Relaxed surfaces of GaBe4SbTe4 (Imm2)

Miller indices refer to the conventional cell with roughly a = 4.0 Å, b = 20.2 Å, c = 5.7 Å. A slab's termination, or an adsorbate's site, needn't be the most stable one. Unless it was free, the lattice is the bulk crystal's, which may come from another functional.

A (010) slab (8 Be, 2 Ga, 2 Sb and 8 Te atoms), relaxed in r2SCAN+rVV10 with the first 10 atoms held:
20
Lattice="4.0715 0 0 0 5.7192 0 0 0 32.6588" pbc="T T F"
Ga 0 0.1 13.208
Sb 2.036 1.652 13.208
Be 2.036 2.873 15.297
Te 0 4.268 15.37
Be 0 0.045 17.31
Te 2.036 1.441 17.288
Be 2.036 2.904 19.255
Te 0 4.3 19.276
Te 2.036 1.409 21.194
Be 0 0.013 21.268
Te 0 4.37 7.024
Be 2.036 3.264 7.632
Be 0 0.03 9.054
Te 2.036 1.418 9.13
Te 0 4.276 11.038
Be 2.036 2.877 11.126
Sb 0 4.48 23.335
Ga 2.036 2.932 23.412
Be 0 0.415 25.021
Te 2.036 1.518 25.672

A (010) slab (8 Be, 2 Ga, 2 Sb and 8 Te atoms), relaxed in r2SCAN+rVV10:
20
Lattice="4.0715 0 0 0 5.7192 0 0 0 32.6311" pbc="T T F"
Te 2.036 1.481 7.028
Be 0 0.391 7.638
Be 2.036 2.812 9.097
Te 0 4.213 9.082
Sb 2.036 1.613 11.223
Ga 0 0.056 11.26
Be 2.036 2.823 13.321
Te 0 4.217 13.41
Te 2.036 1.391 15.316
Be 0 5.715 15.347
Be 2.036 2.856 17.284
Te 0 4.25 17.315
Te 2.036 1.357 19.221
Be 0 5.683 19.31
Ga 2.036 2.915 21.371
Sb 0 4.473 21.408
Te 2.036 1.353 23.549
Be 0 5.672 23.534
Be 2.036 3.25 24.993
Te 0 4.34 25.603

A (010) slab (12 Be, 3 Ga, 3 Sb and 12 Te atoms), relaxed in r2SCAN+rVV10 with the first 13 atoms held:
30
Lattice="4.0715 0 0 0 5.7192 0 0 0 42.8072" pbc="T T F"
Te 0 4.268 15.37
Be 0 0.045 17.31
Te 2.036 1.441 17.288
Be 2.036 2.904 19.255
Te 0 4.3 19.276
Te 2.036 1.409 21.194
Be 0 0.013 21.268
Ga 2.036 2.959 23.357
Sb 0 4.512 23.357
Be 0 0.013 25.446
Te 2.036 1.409 25.519
Te 0 4.3 27.437
Be 2.036 2.904 27.458
Te 0 4.367 7.027
Be 2.036 3.262 7.635
Be 0 0.028 9.055
Te 2.036 1.416 9.134
Te 0 4.273 11.037
Be 2.036 2.873 11.131
Ga 0 0.097 13.204
Sb 2.036 1.651 13.213
Be 2.036 2.876 15.3
Be 0 0.042 29.412
Te 2.036 1.437 29.415
Be 2.036 2.872 31.389
Te 0 4.272 31.366
Sb 2.036 1.633 33.474
Ga 0 0.086 33.575
Be 2.036 3.282 35.166
Te 0 4.382 35.827
